Relaxed surfaces of MgBi2Zr3 (P4/nmm)

Miller indices refer to the conventional cell with roughly a = 4.3 Å, c = 15.5 Å. A slab's termination, or an adsorbate's site, needn't be the most stable one. Unless it was free, the lattice is the bulk crystal's, which may come from another functional.

A (001) slab (4 Bi, 2 Mg and 6 Zr atoms), relaxed in r2SCAN:
12
Lattice="4.3358 0 0 0 4.3358 0 0 0 27.6405" pbc="T T F"
Bi 1.084 1.084 7.537
Mg 3.252 3.252 7.617
Zr 3.252 1.084 9.905
Zr 1.084 3.252 9.905
Bi 3.252 3.252 12.132
Zr 1.084 1.084 12.521
Zr 3.252 3.252 15.12
Bi 1.084 1.084 15.508
Zr 3.252 1.084 17.735
Zr 1.084 3.252 17.735
Mg 1.084 1.084 20.023
Bi 3.252 3.252 20.104

A (001) slab with H added as an adsorbate (8 Bi, 1 H, 4 Mg and 12 Zr atoms), relaxed in r2SCAN with the first 12 atoms held:
25
Lattice="4.3358 4.3358 0 -4.3358 4.3358 0 0 0 27.6405" pbc="T T F"
Bi 1.084 1.084 6.287
Bi 1.084 5.42 6.287
Mg -1.084 3.252 6.367
Mg 3.252 3.252 6.367
Zr -1.084 1.084 8.655
Zr -3.252 3.252 8.655
Zr 1.084 3.252 8.655
Zr -1.084 5.42 8.655
Bi -1.084 3.252 10.882
Bi 3.252 3.252 10.882
Zr 1.084 1.084 11.271
Zr 1.084 5.42 11.271
Zr -1.592 3.012 13.817
Zr 2.747 3.018 13.818
Bi 0.617 0.867 14.255
Bi 0.614 5.201 14.253
Zr 0.618 3.042 16.471
Zr -1.548 5.202 16.471
Zr 2.765 5.201 16.469
Zr 0.618 7.353 16.47
Bi -1.56 3.028 18.744
Bi 2.777 3.031 18.744
Mg 0.607 0.862 18.798
Mg 0.605 5.197 19.094
H 0.636 5.199 20.824

A (001) slab with H added as an adsorbate (8 Bi, 1 H, 4 Mg and 12 Zr atoms), relaxed in r2SCAN with the first 12 atoms held:
25
Lattice="4.3358 4.3358 0 -4.3358 4.3358 0 0 0 27.6405" pbc="T T F"
Bi 1.084 1.084 6.287
Bi 1.084 5.42 6.287
Mg -1.084 3.252 6.367
Mg 3.252 3.252 6.367
Zr -1.084 1.084 8.655
Zr -3.252 3.252 8.655
Zr 1.084 3.252 8.655
Zr -1.084 5.42 8.655
Bi -1.084 3.252 10.882
Bi 3.252 3.252 10.882
Zr 1.084 1.084 11.271
Zr 1.084 5.42 11.271
Zr -1.084 3.164 13.858
Zr 3.252 3.34 13.858
Bi -3.193 5.42 14.27
Bi 1.025 5.42 14.27
Zr -1.084 1.084 16.477
Zr -3.252 3.252 16.491
Zr 1.084 3.252 16.491
Zr -1.084 5.42 16.568
H -1.084 5.42 18.494
Mg -3.139 5.42 18.772
Mg 0.971 5.42 18.772
Bi -1.084 3.06 18.884
Bi 3.252 3.444 18.884

A (001) slab (8 Bi, 4 Mg and 12 Zr atoms), relaxed in r2SCAN with the first 12 atoms held:
24
Lattice="4.3358 4.3358 0 -4.3358 4.3358 0 0 0 27.6405" pbc="T T F"
Bi 1.084 1.084 6.287
Bi 1.084 5.42 6.287
Mg -1.084 3.252 6.367
Mg 3.252 3.252 6.367
Zr -1.084 1.084 8.655
Zr -3.252 3.252 8.655
Zr 1.084 3.252 8.655
Zr -1.084 5.42 8.655
Bi -1.084 3.252 10.882
Bi 3.252 3.252 10.882
Zr 1.084 1.084 11.271
Zr 1.084 5.42 11.271
Zr -1.704 3.138 13.803
Zr 2.63 3.139 13.803
Bi 0.511 0.979 14.232
Bi 0.51 5.315 14.232
Zr 0.516 3.143 16.457
Zr -1.661 5.314 16.458
Zr 2.675 5.312 16.457
Zr 0.518 7.479 16.458
Mg 0.511 0.974 18.743
Mg 0.511 5.311 18.743
Bi -1.656 3.143 18.824
Bi 2.68 3.143 18.824

A (001) slab with Cl added as an adsorbate (8 Bi, 1 Cl, 4 Mg and 12 Zr atoms), relaxed in r2SCAN with the first 12 atoms held:
25
Lattice="4.3358 4.3358 0 -4.3358 4.3358 0 0 0 27.6405" pbc="T T F"
Bi 1.084 1.084 6.287
Bi 1.084 5.42 6.287
Mg -1.084 3.252 6.367
Mg 3.252 3.252 6.367
Zr -1.084 1.084 8.655
Zr -3.252 3.252 8.655
Zr 1.084 3.252 8.655
Zr -1.084 5.42 8.655
Bi -1.084 3.252 10.882
Bi 3.252 3.252 10.882
Zr 1.084 1.084 11.271
Zr 1.084 5.42 11.271
Zr -0.48 3.342 13.807
Zr -0.479 7.681 13.807
Bi -2.693 5.504 14.247
Bi 1.642 5.504 14.25
Zr -0.509 1.169 16.464
Zr -2.697 3.348 16.464
Zr 1.639 3.329 16.464
Zr -0.526 5.505 16.464
Bi -0.52 3.337 18.737
Bi -0.52 7.674 18.737
Mg 1.65 5.505 18.827
Mg -2.686 5.505 19.026
Cl -2.696 5.505 21.259

A (001) slab with Cl added as an adsorbate (8 Bi, 1 Cl, 4 Mg and 12 Zr atoms), relaxed in r2SCAN with the first 12 atoms held:
25
Lattice="4.3358 4.3358 0 -4.3358 4.3358 0 0 0 27.6405" pbc="T T F"
Bi 1.084 1.084 6.287
Bi 1.084 5.42 6.287
Mg -1.084 3.252 6.367
Mg 3.252 3.252 6.367
Zr -1.084 1.084 8.655
Zr -3.252 3.252 8.655
Zr 1.084 3.252 8.655
Zr -1.084 5.42 8.655
Bi -1.084 3.252 10.882
Bi 3.252 3.252 10.882
Zr 1.084 1.084 11.271
Zr 1.084 5.42 11.271
Zr -1.084 2.697 13.82
Zr -1.084 6.952 13.807
Bi -3.293 4.87 14.249
Bi 1.125 4.87 14.249
Zr -1.084 4.863 16.359
Zr 1.095 2.694 16.501
Zr 3.252 4.887 16.482
Zr 1.073 7.03 16.501
Bi -1.084 2.955 18.695
Bi -1.084 6.766 18.702
Mg -3.662 4.862 19.153
Mg 1.494 4.862 19.153
Cl 3.252 4.866 21.042
